Relaxed structures: Cmce Ba5Sb4(100) on Pm-3m SrTiO3(100)

1 cell of Ba5Sb4(100) on 5 of SrTiO3(100), with [001] along [012]; the film is strained by −3.7% and −4.2% in the plane and +2.7% along its normal. The learned potential PET-MAD placed the film on the substrate, for up to three pairs of terminations. DFT then relaxed up to 6 Å on each side of the interface, with the rest of the substrate held and the rest of the film rigid, and the same atoms of each slab alone.

The interface (30 Ba, 75 O, 24 Sb, 25 Sr and 25 Ti atoms), relaxed in r2SCAN+rVV10:
179
Lattice="3.902 7.804 0 -7.804 3.902 0 0 0 60.48" pbc="T T F"
O -1.954 1.948 7.657
O -5.856 5.85 7.657
O -1.954 5.85 7.657
O 1.948 5.85 7.657
O -1.954 9.752 7.657
Sr -7.8 3.904 7.866
Sr -3.898 3.904 7.866
Sr 0.004 3.904 7.866
Sr -3.898 7.806 7.866
Sr 0.004 7.806 7.866
O -0.001 1.949 9.603
Ti -1.95 1.952 9.558
O -5.854 3.9 9.602
O -1.952 3.9 9.602
O 1.95 3.9 9.602
Ti -5.852 5.854 9.558
O -3.903 5.851 9.603
Ti -1.95 5.854 9.558
O -0.001 5.851 9.603
Ti 1.952 5.854 9.558
O -1.952 7.802 9.602
O 1.95 7.802 9.602
O -3.903 9.753 9.603
Ti -1.95 9.756 9.558
O -0.001 9.753 9.603
O -1.952 1.949 11.569
Sr -7.802 3.903 11.611
Sr -3.9 3.903 11.611
Sr 0.002 3.903 11.611
O -5.854 5.851 11.569
O -1.952 5.851 11.569
O 1.95 5.851 11.569
Sr -3.9 7.805 11.611
Sr 0.002 7.805 11.611
O -1.952 9.753 11.569
O -3.902 1.951 13.504
Ti -1.951 1.951 13.504
O 0 1.951 13.504
O -5.853 3.902 13.504
O -1.951 3.902 13.504
O 1.951 3.902 13.504
Ti -5.853 5.853 13.504
O -3.902 5.853 13.504
Ti -1.951 5.853 13.504
O 0 5.853 13.504
Ti 1.951 5.853 13.504
O -1.951 7.804 13.504
O 1.951 7.804 13.504
O -3.902 9.755 13.504
Ti -1.951 9.755 13.504
Sr 0 0 15.455
O -1.951 1.951 15.455
Sr -3.902 3.902 15.455
Sr 0 3.902 15.455
O -5.853 5.853 15.455
O -1.951 5.853 15.455
O 1.951 5.853 15.455
Sr -3.902 7.804 15.455
Sr 0 7.804 15.455
O -1.951 9.755 15.455
O -3.902 1.951 17.406
Ti -1.951 1.951 17.406
O 0 1.951 17.406
O -5.853 3.902 17.406
O -1.951 3.902 17.406
O 1.951 3.902 17.406
Ti -5.853 5.853 17.406
O -3.902 5.853 17.406
Ti -1.951 5.853 17.406
O 0 5.853 17.406
Ti 1.951 5.853 17.406
O -1.951 7.804 17.406
O 1.951 7.804 17.406
O -3.902 9.755 17.406
Ti -1.951 9.755 17.406
Sr 0 0 19.357
O -1.951 1.951 19.357
Sr -3.902 3.902 19.357
Sr 0 3.902 19.357
O -5.853 5.853 19.357
O -1.951 5.853 19.357
O 1.951 5.853 19.357
Sr -3.902 7.804 19.357
Sr 0 7.804 19.357
O -1.951 9.755 19.357
O -0.025 1.934 21.244
O 0 5.866 21.24
O -5.848 7.783 21.227
Ti -1.919 1.946 21.267
O -5.83 3.916 21.313
O -1.974 3.897 21.254
Ti -1.945 5.829 21.3
Ti 1.936 5.836 21.325
Ti -5.851 5.875 21.275
O -1.975 7.794 21.315
O 0.023 9.726 21.306
O -3.905 9.781 21.324
Ti -1.932 9.761 21.316
O -3.929 5.849 21.398
O 1.947 7.812 21.438
Sr -3.898 3.805 23.17
O 1.859 5.588 23.242
O -1.802 5.762 23.237
Sr -0.071 7.765 23.179
Sr -3.82 7.928 23.17
O -1.884 9.785 23.237
Sr -3.811 11.634 23.225
Sr -0.004 3.926 23.264
O -6.173 5.928 23.3
O -1.888 2.217 23.378
O -3.885 5.882 24.547
O 1.921 7.68 24.659
Ti -2.017 1.593 25.133
Ti -5.563 5.879 25.062
O -3.922 9.669 25.083
O -5.983 3.997 25.198
Ti 2.074 5.741 25.233
Ti -1.935 6.063 25.166
O -1.917 7.839 25.192
O -0.209 5.5 25.311
O -3.858 1.999 25.354
Ti -1.902 9.876 25.383
O -5.834 7.683 25.56
O -0.457 2.07 25.917
O -2.107 9.884 27.165
Sb -3.337 4.98 27.384
Ba -0.137 4.102 27.635
Sb 1.809 6.797 27.735
Ba -6.922 4.389 27.931
Ba -3.723 8.183 28.136
Ba 0.082 9.513 28.4
Sb 1.549 3.236 30.848
Sb -1.156 2.381 30.894
Ba -3.592 4.899 30.937
Ba 1.996 6.723 31.05
Sb -1.418 7.563 30.977
Sb -2.285 10.266 31.044
Ba -6.977 4.865 33.605
Ba -0.516 4.873 33.603
Ba -3.763 8.135 33.602
Ba 0.17 9.403 33.603
Sb -3.744 4.867 34.591
Sb 2.107 6.82 34.593
Sb 0.156 2.915 36.415
Sb -1.797 8.768 36.408
Ba -3.077 2.912 37.401
Ba 0.142 6.184 37.401
Ba -4.416 6.823 37.402
Ba -3.732 11.35 37.402
Ba 0.156 2.915 40.075
Sb -5.1 4.41 40.077
Sb -2.396 5.323 40.076
Sb 2.561 5.468 40.075
Sb 1.651 8.169 40.075
Ba -1.795 8.767 40.076
Ba 0.14 6.184 42.749
Ba -3.075 2.914 42.752
Ba -4.418 6.824 42.751
Ba -3.732 11.354 42.751
Sb 0.158 2.916 43.739
Sb -1.796 8.771 43.74
Sb -3.746 4.866 45.562
Sb 2.105 6.817 45.555
Ba -6.979 4.863 46.548
Ba -0.514 4.872 46.549
Ba -3.76 8.135 46.549
Ba 0.17 9.399 46.549
Sb -1.197 2.467 49.24
Sb 1.507 3.367 49.238
Ba -3.747 4.866 49.16
Ba 2.108 6.816 49.161
Sb -1.345 7.418 49.24
Sb -2.241 10.122 49.238
Ba -6.958 4.749 51.824
Ba -0.539 4.992 51.83
Ba -3.866 8.078 51.823
Ba 0.275 9.461 51.833
Sb -3.747 4.869 52.775
Sb 2.11 6.82 52.77

The strained slab of Cmce Ba5Sb4(100) alone (30 Ba and 24 Sb atoms), relaxed in r2SCAN+rVV10:
54
Lattice="3.902 7.804 0 -7.804 3.902 0 0 0 38.4" pbc="T T F"
Sb -3.758 4.598 6.533
Sb 2.095 6.549 6.533
Ba -6.976 4.497 7.412
Ba -0.54 4.697 7.409
Ba -3.858 7.816 7.41
Ba 0.243 9.183 7.408
Sb -1.203 2.197 10.041
Sb 1.491 3.094 10.041
Sb -1.358 7.152 10.04
Sb -2.256 9.845 10.041
Ba -3.758 4.596 10.091
Ba 2.095 6.548 10.091
Ba -6.989 4.593 12.729
Ba -0.528 4.601 12.728
Ba -3.774 7.863 12.726
Ba 0.158 9.131 12.727
Sb -3.756 4.596 13.716
Sb 2.095 6.549 13.717
Sb 0.145 2.643 15.539
Sb -1.808 8.496 15.532
Ba -3.089 2.64 16.525
Ba 0.13 5.912 16.526
Ba -4.427 6.551 16.526
Ba -3.744 11.078 16.526
Ba 0.144 2.644 19.2
Sb -5.112 4.138 19.201
Sb -2.407 5.051 19.201
Sb 2.549 5.196 19.199
Sb 1.64 7.897 19.2
Ba -1.807 8.495 19.2
Ba -3.087 2.642 21.876
Ba 0.128 5.912 21.874
Ba -4.429 6.552 21.875
Ba -3.744 11.082 21.875
Sb 0.146 2.645 22.863
Sb -1.807 8.5 22.865
Sb -3.757 4.594 24.686
Sb 2.094 6.545 24.68
Ba -6.991 4.591 25.673
Ba -0.525 4.6 25.674
Ba -3.772 7.863 25.673
Ba 0.158 9.127 25.673
Ba -3.758 4.594 28.284
Ba 2.096 6.544 28.286
Sb -1.208 2.195 28.364
Sb 1.495 3.095 28.363
Sb -1.356 7.146 28.364
Sb -2.253 9.85 28.363
Ba -6.969 4.478 30.948
Ba -3.877 7.807 30.948
Ba -0.55 4.72 30.954
Ba 0.263 9.189 30.957
Sb -3.759 4.597 31.9
Sb 2.099 6.548 31.894

The interface (30 Ba, 75 O, 24 Sb, 25 Sr and 25 Ti atoms), relaxed in r2SCAN+rVV10:
179
Lattice="3.902 7.804 0 -7.804 3.902 0 0 0 60.48" pbc="T T F"
Ti -2.012 1.905 7.55
O -3.856 1.979 7.462
O 0.046 1.979 7.462
O -5.815 3.936 7.456
O -1.913 3.936 7.456
Ti -5.914 5.807 7.55
Ti -2.012 5.807 7.55
Ti 1.89 5.807 7.55
O -3.856 5.881 7.462
O 0.046 5.881 7.462
O -5.815 7.838 7.456
O -1.913 7.838 7.456
O 1.989 7.838 7.456
Ti -2.012 9.709 7.55
O -3.856 9.783 7.462
Sr -3.937 3.886 9.29
Sr -0.035 3.886 9.29
Sr -3.937 7.788 9.29
Sr -0.035 7.788 9.29
Sr 3.867 7.788 9.29
O -1.932 1.957 9.39
O -5.834 5.859 9.39
O -1.932 5.859 9.39
O 1.97 5.859 9.39
O -1.932 9.761 9.39
O -3.88 1.952 11.341
O 0.022 1.952 11.341
O -5.825 3.902 11.341
O -1.923 3.902 11.341
O -3.88 5.854 11.341
O 0.022 5.854 11.341
O -5.825 7.804 11.341
O -1.923 7.804 11.341
O 1.979 7.804 11.341
O -3.88 9.755 11.341
Ti -1.994 1.948 11.358
Ti -5.896 5.85 11.358
Ti -1.994 5.85 11.358
Ti 1.908 5.85 11.358
Ti -1.994 9.752 11.358
Sr 0 0 13.28
O -1.951 1.951 13.28
Sr -3.902 3.902 13.28
Sr 0 3.902 13.28
O -5.853 5.853 13.28
O -1.951 5.853 13.28
O 1.951 5.853 13.28
Sr -3.902 7.804 13.28
Sr 0 7.804 13.28
O -1.951 9.755 13.28
O -3.902 1.951 15.231
Ti -1.951 1.951 15.231
O 0 1.951 15.231
O -5.853 3.902 15.231
O -1.951 3.902 15.231
O 1.951 3.902 15.231
Ti -5.853 5.853 15.231
O -3.902 5.853 15.231
Ti -1.951 5.853 15.231
O 0 5.853 15.231
Ti 1.951 5.853 15.231
O -1.951 7.804 15.231
O 1.951 7.804 15.231
O -3.902 9.755 15.231
Ti -1.951 9.755 15.231
Sr 0 0 17.182
O -1.951 1.951 17.182
Sr -3.902 3.902 17.182
Sr 0 3.902 17.182
O -5.853 5.853 17.182
O -1.951 5.853 17.182
O 1.951 5.853 17.182
Sr -3.902 7.804 17.182
Sr 0 7.804 17.182
O -1.951 9.755 17.182
O -3.902 1.951 19.133
Ti -1.951 1.951 19.133
O 0 1.951 19.133
O -5.853 3.902 19.133
O -1.951 3.902 19.133
O 1.951 3.902 19.133
Ti -5.853 5.853 19.133
O -3.902 5.853 19.133
Ti -1.951 5.853 19.133
O 0 5.853 19.133
Ti 1.951 5.853 19.133
O -1.951 7.804 19.133
O 1.951 7.804 19.133
O -3.902 9.755 19.133
Ti -1.951 9.755 19.133
Sr -3.891 3.909 21.041
Sr -3.91 7.804 21.036
Sr -0.01 7.772 21.041
O -1.922 9.793 21.021
Sr -3.906 11.694 21.04
O -1.888 1.978 21.127
Sr 0.001 3.93 21.052
O -1.945 5.782 21.066
O 1.914 5.846 21.067
O -5.903 5.872 21.118
O -1.957 7.788 22.878
O -3.906 9.758 22.919
O -3.878 1.953 22.992
O -5.858 3.916 23.036
O -3.922 5.84 23.003
O 1.95 7.82 23.032
Ti -1.962 9.739 22.991
Ti -1.956 1.935 23.07
Ti -5.838 5.853 23.084
Ti -1.97 5.863 23.107
O -0.003 5.856 23.081
Ti 1.952 5.865 23.103
O -5.853 7.796 23.096
O 0 1.941 23.206
O -1.952 3.886 23.151
Sr -3.953 3.838 24.781
Sr 0.007 3.922 24.82
Sr -0.056 7.828 24.802
Sr -3.861 7.868 24.788
O -1.959 9.645 24.801
Sr -3.863 11.64 24.811
O 2.084 5.928 24.966
O -2.051 6.017 24.966
O -2.095 1.852 25.201
O -5.719 5.811 25.158
Sb -1.951 10.14 27.69
Ba -2.369 2.023 27.884
Ba -5.628 5.685 27.853
Sb -0.023 4.32 27.97
Ba 2.684 6.056 28.774
Ba -1.803 6.936 28.812
Sb -0.638 0.783 31.094
Sb -3.453 4.979 31.127
Sb -4.311 7.674 31.245
Sb 0.579 7.693 31.216
Ba -1.825 10.266 31.241
Ba -0.018 4.143 31.327
Ba -2.605 2.343 33.871
Ba -5.852 5.605 33.869
Ba 2.64 6.237 33.872
Ba -1.92 6.873 33.871
Sb 0.017 4.291 34.86
Sb -1.931 10.142 34.859
Sb -3.886 6.239 36.675
Sb 1.969 8.189 36.682
Ba -1.948 3.654 37.669
Ba -6.505 4.293 37.669
Ba 1.983 4.918 37.669
Ba -1.265 8.186 37.668
Sb -4.485 2.793 40.344
Sb 0.471 2.938 40.342
Sb -0.438 5.639 40.343
Ba -3.885 6.237 40.343
Ba 1.969 8.19 40.343
Sb -3.287 9.684 40.344
Ba -1.95 3.654 43.017
Ba -6.507 4.294 43.018
Ba 1.982 4.922 43.018
Ba -1.262 8.188 43.019
Sb -3.885 6.242 44.008
Sb 1.971 8.191 44.006
Sb 0.016 4.288 45.823
Sb -1.933 10.14 45.829
Ba -2.603 2.342 46.817
Ba -5.849 5.605 46.816
Ba 2.637 6.235 46.816
Ba -1.919 6.869 46.816
Ba 0.019 4.286 49.429
Ba -1.934 10.14 49.427
Sb -0.582 0.837 49.506
Sb -3.434 4.888 49.507
Sb -4.33 7.592 49.506
Sb 0.616 7.741 49.507
Ba -2.628 2.462 52.097
Ba -5.955 5.549 52.091
Ba 2.659 6.122 52.091
Ba -1.814 6.931 52.1
Sb 0.021 4.29 53.037
Sb -1.934 10.143 53.043
